Relaxed surfaces of NiTiTeO6 (P42nm)

Miller indices refer to the conventional cell with roughly a = 4.6 Å, c = 9.1 Å. A slab's termination, or an adsorbate's site, needn't be the most stable one. Unless it was free, the lattice is the bulk crystal's, which may come from another functional.

A (110) slab (16 Ni, 96 O, 16 Te and 16 Ti atoms), relaxed in r2SCAN+U:
144
Lattice="9.0044 0 0 0 13.1101 0 0 0 27.2212" pbc="T T F"
O 1.538 3.279 7.314
O 4.503 3.279 7.338
O 1.538 9.834 7.314
O 4.503 9.834 7.338
O 7.388 3.279 7.37
O 7.388 9.834 7.37
Ti 2.866 3.279 8.347
Ti 2.866 9.834 8.347
O 2.882 1.231 8.546
Te 5.97 3.279 8.534
O 2.882 5.326 8.546
O 2.882 7.786 8.546
Te 5.97 9.834 8.534
O 2.882 11.881 8.546
O 0.012 1.206 8.572
O 6.062 1.265 8.577
Ni 8.979 3.279 8.574
O 6.063 5.293 8.577
O 0.011 5.351 8.574
O 0.012 7.761 8.572
O 6.062 7.82 8.577
Ni 8.979 9.834 8.574
O 6.063 11.848 8.577
O 0.011 11.906 8.574
Te 1.474 0.001 8.846
Ni 4.48 0.001 8.817
Te 1.474 6.556 8.846
Ni 4.48 6.556 8.817
Ti 7.392 0.001 8.891
Ti 7.392 6.556 8.891
O 4.591 3.278 9.842
O 4.591 9.833 9.842
O 1.545 3.278 9.959
O 7.392 3.278 9.971
O 1.545 9.833 9.959
O 7.392 9.833 9.971
O 1.54 0 10.696
O 7.433 0.001 10.716
O 1.54 6.556 10.696
O 7.433 6.556 10.716
O 4.541 0 10.814
O 4.541 6.555 10.814
Te 1.521 3.277 11.847
Ni 4.538 3.278 11.835
Ti 7.469 3.278 11.842
Te 1.521 9.832 11.847
Ni 4.538 9.833 11.835
Ti 7.469 9.833 11.842
O 0.034 2.047 11.948
O 2.931 1.967 11.919
O 0.034 4.508 11.948
O 2.931 4.589 11.92
O 2.931 8.522 11.919
O 0.034 8.602 11.948
O 0.034 11.063 11.948
O 2.931 11.144 11.92
O 6.082 1.916 11.976
O 6.082 4.639 11.976
O 6.082 8.471 11.976
O 6.082 11.194 11.976
Ni 0.023 0 12.071
Ti 2.967 0 12.098
Te 6.001 0 12.069
Ni 0.023 6.555 12.071
Ti 2.967 6.555 12.098
Te 6.001 6.555 12.069
O 4.512 0 13.284
O 7.432 0 13.304
O 4.512 6.555 13.284
O 7.432 6.555 13.304
O 1.603 0 13.393
O 1.603 6.555 13.393
O 1.603 3.277 13.828
O 1.603 9.832 13.828
O 4.512 3.277 13.938
O 7.432 3.277 13.917
O 4.512 9.832 13.938
O 7.432 9.832 13.917
Ti 2.967 3.278 15.124
Ti 2.967 9.833 15.124
O 6.082 1.361 15.246
Ni 0.024 3.277 15.15
Te 6.001 3.277 15.152
O 6.082 5.193 15.244
O 6.082 7.916 15.246
Ni 0.024 9.832 15.15
Te 6.001 9.832 15.152
O 6.082 11.749 15.244
O 0.034 1.231 15.274
O 2.931 1.311 15.302
O 2.931 5.244 15.301
O 0.034 5.324 15.274
O 0.034 7.786 15.274
O 2.931 7.866 15.302
O 2.931 11.799 15.301
O 0.034 11.879 15.274
Te 1.521 0 15.375
Ni 4.538 0 15.387
Ti 7.469 0 15.38
Te 1.521 6.555 15.375
Ni 4.538 6.555 15.387
Ti 7.469 6.555 15.38
O 4.541 3.277 16.407
O 4.541 9.832 16.407
O 1.541 3.278 16.525
O 7.433 3.278 16.505
O 1.541 9.833 16.525
O 7.433 9.833 16.505
O 1.545 -0.001 17.262
O 1.545 6.554 17.262
O 7.392 6.554 17.251
O 7.392 13.109 17.251
O 4.591 -0.001 17.379
O 4.591 6.554 17.379
Ti 7.392 3.277 18.33
Ti 7.392 9.832 18.33
Te 1.474 3.276 18.375
Ni 4.48 3.276 18.404
Te 1.474 9.831 18.375
Ni 4.48 9.831 18.404
Ni 8.979 -0.001 18.648
O 6.063 2.013 18.643
O 0.011 2.071 18.648
O 0.012 4.482 18.648
O 6.062 4.54 18.644
Ni 8.979 6.554 18.648
O 0.011 8.626 18.648
O 6.063 8.568 18.643
O 0.012 11.037 18.648
O 6.062 11.095 18.644
Te 5.97 -0.001 18.687
O 2.882 2.046 18.675
O 2.882 4.506 18.677
Te 5.97 6.554 18.687
O 2.882 8.601 18.675
O 2.882 11.061 18.677
Ti 2.865 6.554 18.874
Ti 2.865 13.109 18.874
O 1.538 -0.001 19.908
O 4.502 -0.001 19.884
O 1.538 6.554 19.908
O 4.502 6.554 19.884
O 7.387 6.554 19.852
O 7.387 13.109 19.852

A (100) slab (8 Ni, 48 O, 8 Te and 8 Ti atoms), relaxed in r2SCAN+U:
72
Lattice="4.6351 0 0 0 9.0044 0 0 0 32.824" pbc="T T F"
O 2.909 2.837 7.246
O 2.964 6.08 7.301
O 3.101 0.023 7.372
Ni 2.316 4.462 8.309
Ti 2.521 7.399 8.262
Te 2.372 1.47 8.355
O 1.265 0.074 9.019
O 1.284 6.037 9.137
O 1.281 2.886 9.166
O 3.63 1.563 9.746
O 3.722 7.427 9.724
O 3.744 4.513 9.777
Ni 0.031 0.023 10.619
Ti 0.025 2.966 10.642
Te 0.052 6 10.582
O 0.92 4.519 11.462
O 0.986 7.417 11.483
O 1.001 1.573 11.555
O 3.338 6.074 11.984
O 3.234 0.02 12.088
O 3.274 2.915 12.052
Te 2.346 1.498 12.946
Ni 2.358 4.514 12.937
Ti 2.364 7.438 12.917
O 1.472 0.012 13.792
O 1.421 2.916 13.848
O 1.392 6.074 13.864
O 3.705 1.567 14.321
O 3.746 7.416 14.34
O 3.796 4.522 14.392
Te 0.036 6.005 15.247
Ni 0.034 0.008 15.253
Ti 0.034 2.941 15.26
O 0.909 4.524 16.111
O 0.994 1.569 16.2
O 0.959 7.417 16.156
O 3.312 6.072 16.625
O 3.226 0.022 16.714
O 3.276 2.915 16.668
Te 2.353 1.503 17.578
Ni 2.351 4.51 17.572
Ti 2.351 7.444 17.565
O 1.478 0.02 18.433
O 1.428 2.914 18.484
O 1.388 6.069 18.503
O 3.71 1.572 18.961
O 3.79 4.515 19.033
O 3.739 7.418 18.976
Ni 0.041 0.012 19.887
Ti 0.046 2.936 19.908
Te 0.028 6.001 19.878
O 0.917 4.522 20.737
O 1.021 1.572 20.841
O 0.957 7.418 20.772
O 3.304 2.915 21.341
O 3.319 6.076 21.27
O 3.237 0.017 21.363
Te 2.37 1.498 22.243
Ni 2.349 4.525 22.205
Ti 2.342 7.469 22.183
O 1.426 0.011 23.047
O 1.403 2.925 23.099
O 1.312 6.065 23.078
O 3.6 1.535 23.688
O 3.597 7.389 23.66
O 3.582 4.576 23.806
Te 0.054 5.973 24.47
Ni 4.634 8.964 24.516
Ti 0.203 2.897 24.562
O 0.647 1.578 25.523
O 0.784 4.525 25.452
O 0.593 7.34 25.578

A (210) slab (12 Ni, 72 O, 12 Te and 12 Ti atoms), relaxed in r2SCAN+U with the first 45 atoms held:
108
Lattice="9.0044 0 0 0 10.3644 0 0 0 27.8013" pbc="T T F"
O 0.015 0.127 11.533
O 1.564 5.794 11.682
O 7.412 5.809 11.728
O 4.517 5.831 11.794
Te 1.497 9.328 11.921
Ni 4.506 9.328 11.921
Ti 7.441 9.328 11.921
O 4.517 2.461 12.048
O 7.412 2.483 12.114
O 1.564 2.498 12.16
O 2.91 8.099 12.331
O 6.066 8.053 12.346
O 0.015 8.165 12.309
Ni 0.004 6.219 12.957
Ti 2.938 6.219 12.957
Te 5.999 6.219 12.957
O 0.015 4.273 13.606
O 2.91 4.339 13.584
O 6.066 4.385 13.569
O 1.564 9.939 13.755
O 7.412 9.955 13.801
O 4.517 9.977 13.867
Te 1.497 3.109 13.994
Ni 4.506 3.109 13.994
Ti 7.441 3.109 13.994
O 4.517 6.606 14.121
O 1.564 6.644 14.233
O 7.412 6.628 14.187
O 6.066 1.834 14.419
O 0.015 1.946 14.382
O 2.91 1.88 14.404
Ni 0.004 0 15.03
Ti 2.938 0 15.03
Te 5.999 0 15.03
O 6.066 8.53 15.642
O 0.015 8.418 15.679
O 2.91 8.484 15.657
O 1.564 3.721 15.828
O 7.412 3.736 15.874
O 4.517 3.758 15.94
Te 1.497 7.255 16.067
Ni 4.506 7.255 16.067
Ti 7.441 7.255 16.067
O 4.517 0.388 16.193
O 7.412 0.41 16.259
O 2.802 2.145 7.115
O 6.075 2.16 7.171
O 0.002 2.221 7.332
O 1.529 7.833 7.607
O 4.497 7.88 7.62
O 7.373 7.859 7.665
Te 1.455 1.092 7.815
Ni 4.442 1.1 7.754
Ti 7.366 1.265 7.806
O 0.044 10.195 7.921
O 2.887 10.181 8.051
O 6.013 10.195 8.075
Ti 2.86 8.261 8.548
Te 5.958 8.386 8.716
Ni 8.975 8.331 8.753
O 2.89 6.228 9.271
O 6.038 6.304 9.363
O 9.002 6.269 9.377
O 1.555 1.599 9.651
O 4.502 1.702 9.718
O 7.414 1.678 9.679
Te 1.478 5.18 9.926
Ni 4.468 5.154 9.909
Ti 7.377 5.297 9.948
O 4.577 8.658 10.008
O 0.037 3.946 10.095
O 2.878 3.898 10.137
O 1.552 8.72 10.117
O 7.379 8.744 10.103
O 6.067 3.892 10.181
Ti 2.947 1.991 10.9
Ni 0.007 2.051 10.901
Te 5.994 2.066 10.889
O 6.048 0.272 11.543
O 2.929 0.212 11.57
O 1.525 0.392 16.353
O 6.057 6.037 16.448
O 8.998 6.118 16.442
O 2.922 6.074 16.462
Te 5.946 4.224 17.128
Ni 8.956 4.209 17.136
Ti 2.839 4.293 17.3
O 6.021 2.23 17.855
O 8.979 2.21 17.906
O 1.54 7.883 17.901
O 7.391 7.972 17.91
Ti 7.383 1.071 17.975
O 2.849 2.233 17.996
O 4.573 7.844 18.012
Te 1.443 0.994 18.1
Ni 4.443 1.003 18.105
O 7.331 4.54 18.308
O 1.521 4.611 18.324
O 4.485 4.556 18.299
O 0.012 10.297 18.786
O 2.843 10.267 18.827
O 6.06 10.253 18.781
Ni 8.96 8.222 19.183
Te 5.97 8.369 19.187
Ti 2.857 8.365 19.331
O 1.565 8.195 20.397
O 7.328 8.202 20.414
O 4.497 8.489 20.378
